Relaxed crystal structures

Sc5Si2Se2 (Cmce), relaxed in r2SCAN:
{"group": "Cmce", "cell": {"a": 13.688, "b": 7.13, "c": 7.119}, "sites": [["Sc", "4a", 0, 0, 0], ["Sc", "16g", 0.1316, 0.1672, 0.3328], ["Si", "8f", 0, 0.1266, 0.6252], ["Se", "8d", 0.2037, 0, 0]]}
